Relaxed structures from a DFT study of atomic C adsorbed on Mo(110) precovered with 12.5 CO per nm²

They can include metastable forms and reference structures, such as a clean host or a free molecule. Learned potentials proposed many of the starting structures, and made any amorphous part.

A slab (C15Mo64O14), relaxed in rev-vdW-DF2 with the first 32 atoms held:
93
Lattice="10.9074 0 0 -3.6358 10.2836 0 0 0 22.5" pbc="T T F"
Mo 0 0 6
Mo 2.727 0 6
Mo 5.454 0 6
Mo 8.181 0 6
Mo -0.909 2.571 6
Mo 1.818 2.571 6
Mo 4.545 2.571 6
Mo 7.272 2.571 6
Mo -1.818 5.142 6
Mo 0.909 5.142 6
Mo 3.636 5.142 6
Mo 6.363 5.142 6
Mo -2.727 7.713 6
Mo 0 7.713 6
Mo 2.727 7.713 6
Mo 5.454 7.713 6
Mo 0.909 1.285 8.226
Mo 3.636 1.285 8.226
Mo 6.363 1.285 8.226
Mo 9.089 1.285 8.226
Mo 0 3.856 8.226
Mo 2.727 3.856 8.226
Mo 5.454 3.856 8.226
Mo 8.181 3.856 8.226
Mo -0.909 6.427 8.226
Mo 1.818 6.427 8.226
Mo 4.545 6.427 8.226
Mo 7.272 6.427 8.226
Mo -1.818 8.998 8.226
Mo 0.909 8.998 8.226
Mo 3.636 8.998 8.226
Mo 6.363 8.998 8.226
Mo 0.004 0.04 10.443
Mo -0.872 2.605 10.407
Mo 4.569 2.552 10.447
Mo 0.896 5.148 10.431
Mo 0 7.695 10.446
Mo 2.718 7.696 10.419
Mo 1.838 2.592 10.466
Mo 7.276 2.591 10.487
Mo -1.82 5.146 10.48
Mo 3.634 5.109 10.472
Mo 6.346 5.145 10.454
Mo 5.436 7.682 10.456
Mo 8.169 7.742 10.463
Mo -0.923 10.259 10.455
Mo 1.82 10.278 10.469
Mo 4.582 10.266 10.524
Mo 6.457 1.23 12.606
Mo 2.747 3.826 12.634
Mo 8.172 3.919 12.647
Mo -1.862 8.992 12.618
Mo 6.3 9.019 12.631
Mo 0.967 1.254 12.722
Mo 3.675 1.294 12.653
Mo 9.312 1.612 12.707
Mo 5.457 3.796 12.743
Mo 1.754 6.336 12.653
Mo 4.559 6.357 12.747
Mo 7.215 6.387 12.707
Mo -0.959 6.462 12.714
Mo 0.835 8.973 12.704
C 8.217 0.001 12.77
Mo 0.069 3.924 12.792
Mo 3.413 8.704 12.76
C 6.53 3.044 14.32
C -1.142 4.523 14.375
C 4.289 4.455 14.365
C -1.796 7.18 14.42
C 1.11 3.359 14.466
C 2.761 9.553 14.498
C 1.339 0.517 14.571
C 3.992 1.6 14.648
C 6.692 5.959 14.63
C 1.199 6.343 14.619
C 3.967 7.098 14.555
C 0.173 9.126 14.612
C 6.392 8.847 14.678
C 9.529 1.667 14.754
O 6.849 2.774 15.416
O 4.005 4.491 15.503
O -1.46 4.595 15.504
O -2.008 7.421 15.544
O 1.412 3.245 15.588
O 2.741 9.974 15.581
O 1.397 0.295 15.708
O 3.861 7.234 15.708
O 4.117 1.723 15.786
O 6.561 5.776 15.764
O 1.03 6.326 15.762
O 6.361 8.828 15.826
O 0.021 9.133 15.757
O 9.579 1.66 15.902

A slab (C15Mo64O14), relaxed in rev-vdW-DF2 with the first 32 atoms held:
93
Lattice="10.9074 0 0 -3.6358 10.2836 0 0 0 22.5" pbc="T T F"
Mo 0 0 6
Mo 2.727 0 6
Mo 5.454 0 6
Mo 8.181 0 6
Mo -0.909 2.571 6
Mo 1.818 2.571 6
Mo 4.545 2.571 6
Mo 7.272 2.571 6
Mo -1.818 5.142 6
Mo 0.909 5.142 6
Mo 3.636 5.142 6
Mo 6.363 5.142 6
Mo -2.727 7.713 6
Mo 0 7.713 6
Mo 2.727 7.713 6
Mo 5.454 7.713 6
Mo 0.909 1.285 8.226
Mo 3.636 1.285 8.226
Mo 6.363 1.285 8.226
Mo 9.089 1.285 8.226
Mo 0 3.856 8.226
Mo 2.727 3.856 8.226
Mo 5.454 3.856 8.226
Mo 8.181 3.856 8.226
Mo -0.909 6.427 8.226
Mo 1.818 6.427 8.226
Mo 4.545 6.427 8.226
Mo 7.272 6.427 8.226
Mo -1.818 8.998 8.226
Mo 0.909 8.998 8.226
Mo 3.636 8.998 8.226
Mo 6.363 8.998 8.226
Mo -0.888 2.59 10.435
Mo 0.919 5.138 10.431
Mo 3.644 5.122 10.448
Mo 6.375 5.137 10.449
Mo -0.015 7.705 10.439
Mo 2.714 7.7 10.431
Mo 8.179 7.713 10.449
Mo -0.902 10.28 10.445
Mo 1.803 10.273 10.449
Mo 8.162 0.02 10.523
Mo 10.905 0.002 10.472
Mo 1.837 2.571 10.453
Mo 4.572 2.555 10.457
Mo 7.29 2.586 10.459
Mo -1.811 5.156 10.451
Mo 5.455 7.708 10.472
Mo 6.293 9.068 12.591
Mo 6.421 1.221 12.668
Mo 0.996 1.303 12.704
Mo 3.695 1.28 12.691
Mo 2.777 3.845 12.686
Mo 5.492 3.84 12.7
Mo 0.057 3.944 12.685
Mo 8.166 3.922 12.717
Mo -0.938 6.446 12.695
Mo 1.768 6.372 12.696
Mo 4.565 6.365 12.703
Mo 7.259 6.465 12.68
Mo 3.408 8.699 12.65
Mo -1.848 9.012 12.672
Mo 0.84 8.984 12.695
Mo 9.31 1.579 12.774
C 4.566 10.245 12.883
C -1.768 7.099 14.443
C 3.712 7.09 14.394
C 6.388 7.192 14.361
C -2.721 9.668 14.388
C 3.059 1.908 14.516
C 0.339 2.002 14.492
C 4.736 4.357 14.52
C 2.014 4.475 14.466
C -0.705 4.556 14.471
C 7.416 4.554 14.5
C 0.981 6.987 14.464
C 5.858 1.476 14.61
C 8.627 2.07 14.643
C 0.238 9.565 14.551
O 3.532 7.448 15.496
O 6.212 7.517 15.469
O -3.035 9.744 15.509
O 0.273 2.157 15.646
O 1.887 4.586 15.619
O -0.858 4.672 15.618
O 7.287 4.721 15.644
O 0.831 7.078 15.615
O -1.928 7.221 15.59
O 2.955 2.038 15.665
O 4.59 4.488 15.666
O 0.061 9.68 15.691
O 5.712 1.546 15.754
O 8.43 2.118 15.779

A slab (C15Mo64O14), relaxed in rev-vdW-DF2 with the first 32 atoms held:
93
Lattice="10.9074 0 0 -3.6358 10.2836 0 0 0 22.5" pbc="T T F"
Mo 0 0 6
Mo 2.727 0 6
Mo 5.454 0 6
Mo 8.181 0 6
Mo -0.909 2.571 6
Mo 1.818 2.571 6
Mo 4.545 2.571 6
Mo 7.272 2.571 6
Mo -1.818 5.142 6
Mo 0.909 5.142 6
Mo 3.636 5.142 6
Mo 6.363 5.142 6
Mo -2.727 7.713 6
Mo 0 7.713 6
Mo 2.727 7.713 6
Mo 5.454 7.713 6
Mo 0.909 1.285 8.226
Mo 3.636 1.285 8.226
Mo 6.363 1.285 8.226
Mo 9.089 1.285 8.226
Mo 0 3.856 8.226
Mo 2.727 3.856 8.226
Mo 5.454 3.856 8.226
Mo 8.181 3.856 8.226
Mo -0.909 6.427 8.226
Mo 1.818 6.427 8.226
Mo 4.545 6.427 8.226
Mo 7.272 6.427 8.226
Mo -1.818 8.998 8.226
Mo 0.909 8.998 8.226
Mo 3.636 8.998 8.226
Mo 6.363 8.998 8.226
Mo -0.901 2.626 10.404
Mo 4.552 2.567 10.441
Mo -0.897 10.262 10.435
Mo 0.03 0.04 10.468
Mo 1.825 2.564 10.452
Mo 7.281 2.571 10.456
Mo -1.802 5.15 10.458
Mo 3.642 5.114 10.458
Mo 0.913 5.158 10.457
Mo 6.362 5.152 10.47
Mo -0.023 7.719 10.466
Mo 2.716 7.69 10.45
Mo 5.421 7.697 10.456
Mo 8.153 7.714 10.476
Mo 1.817 10.276 10.45
Mo 4.589 10.258 10.537
Mo 6.425 1.219 12.576
Mo 0.972 1.301 12.619
Mo 3.643 1.26 12.633
Mo 1.767 6.343 12.621
Mo 7.25 6.441 12.622
C 8.191 0.004 12.738
Mo 9.277 1.627 12.712
Mo 5.488 3.779 12.706
Mo 0.085 3.911 12.729
Mo 2.774 3.856 12.688
Mo 8.186 3.961 12.71
Mo -1.866 9.036 12.708
Mo 0.812 8.962 12.732
Mo 6.252 8.982 12.674
Mo 4.573 6.326 12.79
Mo -0.964 6.453 12.769
Mo 3.394 8.701 12.794
C 6.186 2.892 14.385
C 0.787 3.078 14.437
C 0.23 5.737 14.354
C 5.712 5.662 14.398
C 3.444 6.893 14.43
C -2.075 6.981 14.423
C 2.683 9.504 14.529
C -2.472 9.844 14.465
C 3.409 3.989 14.625
C 0.153 8.664 14.636
C 3.676 1.197 14.687
C 8.735 4.098 14.674
C 5.947 8.59 14.667
C 9.387 1.383 14.765
O 6.398 2.523 15.475
O 6.022 5.565 15.524
O 0.511 5.69 15.497
O -2.415 7.087 15.536
O 0.979 2.783 15.551
O 3.147 6.927 15.566
O 2.613 9.876 15.626
O -2.626 10.119 15.588
O 3.695 1.175 15.836
O 3.579 4.072 15.765
O 8.903 4.184 15.812
O 0.007 8.53 15.776
O 5.788 8.457 15.799
O 9.352 1.22 15.899

A slab (C15Mo64O14), relaxed in rev-vdW-DF2 with the first 32 atoms held:
93
Lattice="10.9074 0 0 -3.6358 10.2836 0 0 0 22.5" pbc="T T F"
Mo 0 0 6
Mo 2.727 0 6
Mo 5.454 0 6
Mo 8.181 0 6
Mo -0.909 2.571 6
Mo 1.818 2.571 6
Mo 4.545 2.571 6
Mo 7.272 2.571 6
Mo -1.818 5.142 6
Mo 0.909 5.142 6
Mo 3.636 5.142 6
Mo 6.363 5.142 6
Mo -2.727 7.713 6
Mo 0 7.713 6
Mo 2.727 7.713 6
Mo 5.454 7.713 6
Mo 0.909 1.285 8.226
Mo 3.636 1.285 8.226
Mo 6.363 1.285 8.226
Mo 9.089 1.285 8.226
Mo 0 3.856 8.226
Mo 2.727 3.856 8.226
Mo 5.454 3.856 8.226
Mo 8.181 3.856 8.226
Mo -0.909 6.427 8.226
Mo 1.818 6.427 8.226
Mo 4.545 6.427 8.226
Mo 7.272 6.427 8.226
Mo -1.818 8.998 8.226
Mo 0.909 8.998 8.226
Mo 3.636 8.998 8.226
Mo 6.363 8.998 8.226
Mo -0.896 2.591 10.436
Mo 1.837 2.588 10.407
Mo 0.915 5.136 10.431
Mo 6.371 5.138 10.446
Mo -0.001 7.689 10.441
Mo 2.713 7.687 10.432
Mo -0.008 0.029 10.462
Mo 8.168 0.007 10.546
Mo 4.571 2.547 10.453
Mo 7.291 2.582 10.467
Mo 3.644 5.133 10.454
Mo -1.817 5.153 10.452
Mo -2.728 7.731 10.461
Mo 5.452 7.719 10.467
Mo -0.914 10.26 10.456
Mo 1.808 10.259 10.455
Mo -1.849 8.995 12.594
Mo 6.287 9.059 12.601
Mo 0.936 1.201 12.672
Mo 6.419 1.246 12.67
Mo 3.644 1.268 12.678
Mo 2.729 3.802 12.684
Mo 5.478 3.814 12.686
Mo 0.047 3.913 12.684
Mo 8.158 3.934 12.725
Mo 1.75 6.349 12.694
Mo 4.544 6.338 12.708
Mo -0.936 6.453 12.684
Mo 7.252 6.478 12.681
Mo 0.829 8.994 12.701
Mo 9.289 1.6 12.801
Mo 3.413 8.688 12.772
C 4.572 10.261 12.852
C 6.364 7.274 14.32
C 0.326 0.38 14.425
C 2.836 1.874 14.449
C -1.84 7.09 14.398
C -0.081 9.56 14.425
C 5.812 1.754 14.536
C 4.659 4.288 14.487
C -0.744 4.368 14.506
C 1.901 4.377 14.452
C 7.376 4.545 14.503
C 3.692 6.793 14.493
C 0.906 6.906 14.46
C 2.7 9.249 14.614
C 8.812 1.959 14.768
O 6.165 7.665 15.406
O -2.023 7.33 15.525
O -0.381 9.627 15.549
O -3.488 10.273 15.512
O 2.639 1.96 15.594
O 4.506 4.348 15.638
O -0.909 4.528 15.646
O 1.785 4.487 15.607
O 7.22 4.704 15.645
O 3.531 6.837 15.648
O 0.738 7.04 15.604
O 5.652 1.867 15.68
O 2.569 9.437 15.745
O 8.629 1.976 15.903

A slab (C15Mo64O14), relaxed in rev-vdW-DF2 with the first 32 atoms held:
93
Lattice="10.9074 0 0 -3.6358 10.2836 0 0 0 22.5" pbc="T T F"
Mo 0 0 6
Mo 2.727 0 6
Mo 5.454 0 6
Mo 8.181 0 6
Mo -0.909 2.571 6
Mo 1.818 2.571 6
Mo 4.545 2.571 6
Mo 7.272 2.571 6
Mo -1.818 5.142 6
Mo 0.909 5.142 6
Mo 3.636 5.142 6
Mo 6.363 5.142 6
Mo -2.727 7.713 6
Mo 0 7.713 6
Mo 2.727 7.713 6
Mo 5.454 7.713 6
Mo 0.909 1.285 8.226
Mo 3.636 1.285 8.226
Mo 6.363 1.285 8.226
Mo 9.089 1.285 8.226
Mo 0 3.856 8.226
Mo 2.727 3.856 8.226
Mo 5.454 3.856 8.226
Mo 8.181 3.856 8.226
Mo -0.909 6.427 8.226
Mo 1.818 6.427 8.226
Mo 4.545 6.427 8.226
Mo 7.272 6.427 8.226
Mo -1.818 8.998 8.226
Mo 0.909 8.998 8.226
Mo 3.636 8.998 8.226
Mo 6.363 8.998 8.226
Mo -0.883 2.623 10.4
Mo 4.569 2.557 10.435
Mo 0.892 5.15 10.432
Mo 2.72 7.699 10.418
Mo 8.16 7.734 10.44
Mo -0.892 10.262 10.424
Mo 0.035 0.042 10.472
Mo 1.829 2.586 10.472
Mo 7.277 2.592 10.484
Mo 3.63 5.11 10.474
Mo 6.343 5.143 10.454
Mo 9.084 5.149 10.483
Mo -0.014 7.71 10.466
Mo 5.44 7.687 10.464
Mo 1.826 10.274 10.462
Mo 4.59 10.266 10.524
Mo 6.455 1.221 12.591
Mo 0.995 1.312 12.625
Mo 3.67 1.277 12.624
Mo 2.741 3.823 12.63
Mo 8.163 3.913 12.647
Mo 9.323 1.613 12.698
Mo 5.45 3.786 12.75
Mo 1.737 6.335 12.667
Mo 4.543 6.344 12.742
Mo 7.208 6.383 12.709
Mo -0.976 6.471 12.725
Mo -1.845 9.03 12.701
Mo 0.846 8.97 12.721
Mo 6.278 8.995 12.654
C 8.216 0.005 12.755
Mo 0.044 3.932 12.789
Mo 3.417 8.698 12.764
C 6.487 3 14.329
C 1.096 3.256 14.414
C 4.268 4.369 14.374
C -1.176 4.47 14.382
C -2.365 9.998 14.417
C 3.83 7.011 14.533
C -1.82 7.157 14.462
C 2.76 9.553 14.498
C 6.648 5.937 14.62
C 1.128 6.233 14.611
C 3.813 1.511 14.656
C 9.523 1.617 14.747
C 6.129 8.77 14.698
C 0.196 9.029 14.651
O 6.799 2.711 15.421
O 1.149 0.054 15.529
O 1.379 3.042 15.527
O 3.976 4.407 15.51
O -1.502 4.53 15.509
O -2.019 7.301 15.604
O 2.739 9.976 15.581
O 3.686 7.126 15.685
O 3.89 1.617 15.798
O 6.503 5.751 15.753
O 0.951 6.18 15.754
O 6.027 8.736 15.841
O 0.062 9.018 15.799
O 9.571 1.591 15.893

A slab (C14Mo64O14), relaxed in rev-vdW-DF2 with the first 32 atoms held:
92
Lattice="10.9074 0 0 -3.6358 10.2836 0 0 0 22.5" pbc="T T F"
Mo 0 0 6
Mo 2.727 0 6
Mo 5.454 0 6
Mo 8.181 0 6
Mo -0.909 2.571 6
Mo 1.818 2.571 6
Mo 4.545 2.571 6
Mo 7.272 2.571 6
Mo -1.818 5.142 6
Mo 0.909 5.142 6
Mo 3.636 5.142 6
Mo 6.363 5.142 6
Mo -2.727 7.713 6
Mo 0 7.713 6
Mo 2.727 7.713 6
Mo 5.454 7.713 6
Mo 0.909 1.285 8.226
Mo 3.636 1.285 8.226
Mo 6.363 1.285 8.226
Mo 9.089 1.285 8.226
Mo 0 3.856 8.226
Mo 2.727 3.856 8.226
Mo 5.454 3.856 8.226
Mo 8.181 3.856 8.226
Mo -0.909 6.427 8.226
Mo 1.818 6.427 8.226
Mo 4.545 6.427 8.226
Mo 7.272 6.427 8.226
Mo -1.818 8.998 8.226
Mo 0.909 8.998 8.226
Mo 3.636 8.998 8.226
Mo 6.363 8.998 8.226
Mo 8.166 0.007 10.446
Mo 1.826 2.585 10.41
Mo 9.994 2.57 10.45
Mo 0.912 5.14 10.443
Mo 0.014 7.698 10.447
Mo 2.727 7.71 10.445
Mo 10.886 0.006 10.46
Mo 4.549 2.563 10.451
Mo 7.276 2.563 10.461
Mo 3.647 5.146 10.452
Mo 6.368 5.136 10.452
Mo 9.091 5.133 10.456
Mo -2.708 7.715 10.464
Mo 5.466 7.733 10.464
Mo -0.915 10.261 10.466
Mo 1.82 10.28 10.454
Mo -1.836 8.986 12.603
Mo 6.344 9.007 12.631
Mo 0.859 1.212 12.663
Mo 3.604 1.273 12.683
Mo 6.357 1.267 12.695
Mo 9.08 1.26 12.711
Mo -0.008 3.826 12.68
Mo 2.701 3.833 12.681
Mo 5.457 3.843 12.688
Mo 8.185 3.843 12.704
Mo -0.911 6.419 12.68
Mo 1.805 6.422 12.689
Mo 4.534 6.419 12.691
Mo 7.271 6.439 12.687
Mo 0.893 8.986 12.682
Mo 3.641 8.995 12.69
C 0.181 0.289 14.343
C 2.675 1.857 14.409
C 1.898 4.448 14.448
C -1.791 6.98 14.427
C 0.944 7.013 14.44
C 6.402 7.16 14.377
C 0.011 9.591 14.41
C 5.586 1.794 14.502
C 4.659 4.381 14.477
C 7.4 4.383 14.503
C 3.682 6.931 14.465
C 8.509 1.581 14.644
C -0.771 4.066 14.554
C 3.07 9.553 14.561
O 7.287 10.16 15.432
O 2.433 1.946 15.546
O 6.213 7.45 15.492
O -0.31 9.662 15.528
O 5.392 1.891 15.644
O 4.497 4.476 15.624
O 7.239 4.535 15.645
O 1.769 4.578 15.597
O 3.518 7.005 15.614
O 0.782 7.129 15.588
O -1.966 7.214 15.555
O -0.927 4.143 15.7
O 2.896 9.66 15.702
O 8.374 1.663 15.787
